Relaxed crystal structures

PbHfO4 (Pnc2), relaxed in r2SCAN:
{"group": "Pnc2", "cell": {"a": 5.342, "b": 4.984, "c": 5.829}, "sites": [["Hf", "2a", 0, 0, 0.172], ["Pb", "2b", 0.5, 0, 0.804], ["O", "4c", 0.1648, 0.2704, 0.3844], ["O", "4c", 0.314, 0.7237, 0.5862]]}

PbHfO4 (P21212), relaxed in r2SCAN:
{"group": "P2_12_12", "cell": {"a": 5.28, "b": 5.012, "c": 5.837}, "sites": [["Hf", "2a", 0, 0, 0.945], ["Pb", "2b", 0, 0.5, 0.4345], ["O", "4c", 0.1859, 0.271, 0.143], ["O", "4c", 0.326, 0.7267, 0.3368]]}

PdO2 (Pnnm), relaxed in r2SCAN:
{"group": "Pnnm", "cell": {"a": 4.507, "b": 4.498, "c": 3.092}, "sites": [["Pd", "2a", 0, 0, 0], ["O", "4g", 0.2576, 0.3599, 0]]}

PdHf3O8 (P2), relaxed in r2SCAN:
{"group": "P2", "cell": {"a": 4.825, "b": 5.649, "c": 5.214, "beta": 88.39}, "sites": [["Hf", "1a", 0, 0.915, 0], ["Hf", "1b", 0, 0.5647, 0.5], ["Hf", "1d", 0.5, 0.077, 0.5], ["Pd", "1c", 0.5, 0.4034, 0], ["O", "2e", 0.2689, 0.1526, 0.1761], ["O", "2e", 0.7853, 0.8593, 0.3367], ["O", "2e", 0.7203, 0.363, 0.3177], ["O", "2e", 0.2399, 0.6425, 0.168]]}

PdHf3O8 (P2), relaxed in PBEsol:
{"group": "P2", "cell": {"a": 4.827, "b": 5.613, "c": 5.194, "beta": 88.19}, "sites": [["Hf", "1a", 0, 0.915, 0], ["Hf", "1b", 0, 0.5602, 0.5], ["Hf", "1d", 0.5, 0.074, 0.5], ["Pd", "1c", 0.5, 0.4032, 0], ["O", "2e", 0.2678, 0.1539, 0.1782], ["O", "2e", 0.7867, 0.8563, 0.3372], ["O", "2e", 0.7193, 0.3613, 0.3159], ["O", "2e", 0.2408, 0.6426, 0.1679]]}

PdHfO4 (Pnc2), relaxed in r2SCAN:
{"group": "Pnc2", "cell": {"a": 5.179, "b": 4.786, "c": 5.522}, "sites": [["Hf", "2a", 0, 0, 0.172], ["Pd", "2b", 0.5, 0, 0.8418], ["O", "4c", 0.1738, 0.289, 0.375], ["O", "4c", 0.3289, 0.7433, 0.5912]]}

PdHf3O8 (P1), relaxed in r2SCAN:
{"group": "P1", "cell": {"a": 5.137, "b": 5.06, "c": 5.307, "alpha": 90.56, "beta": 97.47, "gamma": 87.09}, "sites": [["Pd", "1a", 0.276, 0.04, 0.208], ["Hf", "1a", 0.7494, 0.5603, 0.336], ["Hf", "1a", 0.7442, 0.9931, 0.8289], ["Hf", "1a", 0.2966, 0.4861, 0.7492], ["O", "1a", 0.1093, 0.3267, 0.4036], ["O", "1a", 0.9545, 0.8344, 0.1733], ["O", "1a", 0.9682, 0.7203, 0.6664], ["O", "1a", 0.0835, 0.2145, 0.908], ["O", "1a", 0.4765, 0.8178, 0.5087], ["O", "1a", 0.5616, 0.267, 0.096], ["O", "1a", 0.6211, 0.3213, 0.6169], ["O", "1a", 0.4752, 0.7647, 1.0111]]}

PdHf3O8 (Pnc2), relaxed in r2SCAN:
{"group": "Pnc2", "cell": {"a": 10.373, "b": 4.858, "c": 5.609}, "sites": [["Hf", "2a", 0, 0, 0.83], ["Hf", "4c", 0.2538, -0.0028, 0.1941], ["Pd", "2b", 0.5, 0, 0.8593], ["O", "4c", 0.4178, 0.7433, 0.6095], ["O", "4c", 0.3343, 0.2994, 0.3898], ["O", "4c", 0.1605, 0.7359, 0.4162], ["O", "4c", 0.0909, 0.2753, 0.6162]]}
